Relaxed structures: YCoBN

In YCoBN, every Y atom was replaced by La or Lu. Each began in the structure of YCoBN, and the atoms and the lattice relaxed within its symmetry.

YCoBN (P4/nmm), relaxed in LDA (VASP):
{"group": "P4/nmm", "origin": 2, "cell": {"a": 3.422, "c": 7.344}, "sites": [["B", "2c", 0.25, 0.25, 0.1485], ["Co", "2a", 0.25, 0.75, 0], ["N", "2c", 0.25, 0.25, 0.3525], ["Y", "2c", 0.25, 0.25, 0.6676]]}

YCoBN (P4/nmm), relaxed in MS1 (VASP):
{"group": "P4/nmm", "origin": 2, "cell": {"a": 3.468, "c": 7.452}, "sites": [["B", "2c", 0.25, 0.25, 0.1492], ["Co", "2a", 0.25, 0.75, 0], ["N", "2c", 0.25, 0.25, 0.3518], ["Y", "2c", 0.25, 0.25, 0.6699]]}

YCoBN (P4/nmm), relaxed in r2SCAN+rVV10 (our DFT code):
{"group": "P4/nmm", "origin": 2, "cell": {"a": 3.456, "c": 7.447}, "sites": [["B", "2c", 0.25, 0.25, 0.1483], ["Co", "2a", 0.25, 0.75, 0], ["N", "2c", 0.25, 0.25, 0.3522], ["Y", "2c", 0.25, 0.25, 0.6684]]}

YCoBN (P4/nmm), relaxed in HSE06 (our DFT code):
{"group": "P4/nmm", "origin": 2, "cell": {"a": 3.472, "c": 7.334}, "sites": [["B", "2c", 0.25, 0.25, 0.1422], ["Co", "2a", 0.25, 0.75, 0], ["N", "2c", 0.25, 0.25, 0.3495], ["Y", "2c", 0.25, 0.25, 0.67]]}

YCoBN (P4/nmm), relaxed in vdW-DF-cx (SIESTA):
{"group": "P4/nmm", "origin": 2, "cell": {"a": 3.456, "c": 7.45}, "sites": [["B", "2c", 0.25, 0.25, 0.1489], ["Co", "2a", 0.25, 0.75, 0], ["N", "2c", 0.25, 0.25, 0.3543], ["Y", "2c", 0.25, 0.25, 0.6682]]}

LaCoBN (P4/nmm), relaxed in r2SCAN+rVV10 (our DFT code):
{"group": "P4/nmm", "origin": 2, "cell": {"a": 3.71, "c": 7.354}, "sites": [["B", "2c", 0.25, 0.25, 0.1332], ["Co", "2a", 0.25, 0.75, 0], ["La", "2c", 0.25, 0.25, 0.682], ["N", "2c", 0.25, 0.25, 0.3353]]}

LuCoBN (P4/nmm), relaxed in PBEsol (our DFT code):
{"group": "P4/nmm", "origin": 2, "cell": {"a": 3.38, "c": 7.341}, "sites": [["B", "2c", 0.25, 0.25, 0.1531], ["Co", "2a", 0.25, 0.75, 0], ["Lu", "2c", 0.25, 0.25, 0.6654], ["N", "2c", 0.25, 0.25, 0.3584]]}

LuCoBN (P4/nmm), relaxed in LDA (VASP):
{"group": "P4/nmm", "origin": 2, "cell": {"a": 3.355, "c": 7.287}, "sites": [["B", "2c", 0.25, 0.25, 0.1527], ["Co", "2a", 0.25, 0.75, 0], ["Lu", "2c", 0.25, 0.25, 0.6652], ["N", "2c", 0.25, 0.25, 0.358]]}

LuCoBN (P4/nmm), relaxed in MS1 (VASP):
{"group": "P4/nmm", "origin": 2, "cell": {"a": 3.401, "c": 7.368}, "sites": [["B", "2c", 0.25, 0.25, 0.153], ["Co", "2a", 0.25, 0.75, 0], ["Lu", "2c", 0.25, 0.25, 0.6695], ["N", "2c", 0.25, 0.25, 0.3573]]}

LuCoBN (P4/nmm), relaxed in r2SCAN+rVV10 (our DFT code):
{"group": "P4/nmm", "origin": 2, "cell": {"a": 3.385, "c": 7.368}, "sites": [["B", "2c", 0.25, 0.25, 0.1525], ["Co", "2a", 0.25, 0.75, 0], ["Lu", "2c", 0.25, 0.25, 0.6659], ["N", "2c", 0.25, 0.25, 0.358]]}

LuCoBN (P4/nmm), relaxed in HSE06 (our DFT code):
{"group": "P4/nmm", "origin": 2, "cell": {"a": 3.412, "c": 7.308}, "sites": [["B", "2c", 0.25, 0.25, 0.1467], ["Co", "2a", 0.25, 0.75, 0], ["Lu", "2c", 0.25, 0.25, 0.6673], ["N", "2c", 0.25, 0.25, 0.3544]]}

LuCoBN (P4/nmm), relaxed in vdW-DF-cx (SIESTA):
{"group": "P4/nmm", "origin": 2, "cell": {"a": 3.394, "c": 7.385}, "sites": [["B", "2c", 0.25, 0.25, 0.1527], ["Co", "2a", 0.25, 0.75, 0], ["Lu", "2c", 0.25, 0.25, 0.666], ["N", "2c", 0.25, 0.25, 0.3594]]}

LuCoBN (P4/nmm), held on the lattice of YCoBN, relaxed in r2SCAN (our DFT code):
{"group": "P4/nmm", "origin": 2, "cell": {"a": 3.464, "c": 7.46}, "sites": [["B", "2c", 0.25, 0.25, 0.1512], ["Co", "2a", 0.25, 0.75, 0], ["Lu", "2c", 0.25, 0.25, 0.6658], ["N", "2c", 0.25, 0.25, 0.356]]}

LuCoBN (P4/nmm), held on the lattice of YCoBN, relaxed in PBEsol (our DFT code):
{"group": "P4/nmm", "origin": 2, "cell": {"a": 3.446, "c": 7.407}, "sites": [["B", "2c", 0.25, 0.25, 0.1519], ["Co", "2a", 0.25, 0.75, 0], ["Lu", "2c", 0.25, 0.25, 0.6651], ["N", "2c", 0.25, 0.25, 0.3568]]}

LuCoBN (P4/nmm), held on the lattice of YCoBN, relaxed in LDA (VASP):
{"group": "P4/nmm", "origin": 2, "cell": {"a": 3.422, "c": 7.344}, "sites": [["B", "2c", 0.25, 0.25, 0.1513], ["Co", "2a", 0.25, 0.75, 0], ["Lu", "2c", 0.25, 0.25, 0.6649], ["N", "2c", 0.25, 0.25, 0.3564]]}

LuCoBN (P4/nmm), held on the lattice of YCoBN, relaxed in r2SCAN+rVV10 (our DFT code):
{"group": "P4/nmm", "origin": 2, "cell": {"a": 3.456, "c": 7.447}, "sites": [["B", "2c", 0.25, 0.25, 0.1514], ["Co", "2a", 0.25, 0.75, 0], ["Lu", "2c", 0.25, 0.25, 0.6657], ["N", "2c", 0.25, 0.25, 0.3564]]}

LuCoBN (P4/nmm), held on the lattice of YCoBN, relaxed in HSE06 (our DFT code):
{"group": "P4/nmm", "origin": 2, "cell": {"a": 3.473, "c": 7.331}, "sites": [["B", "2c", 0.25, 0.25, 0.1454], ["Co", "2a", 0.25, 0.75, 0], ["Lu", "2c", 0.25, 0.25, 0.6676], ["N", "2c", 0.25, 0.25, 0.3532]]}
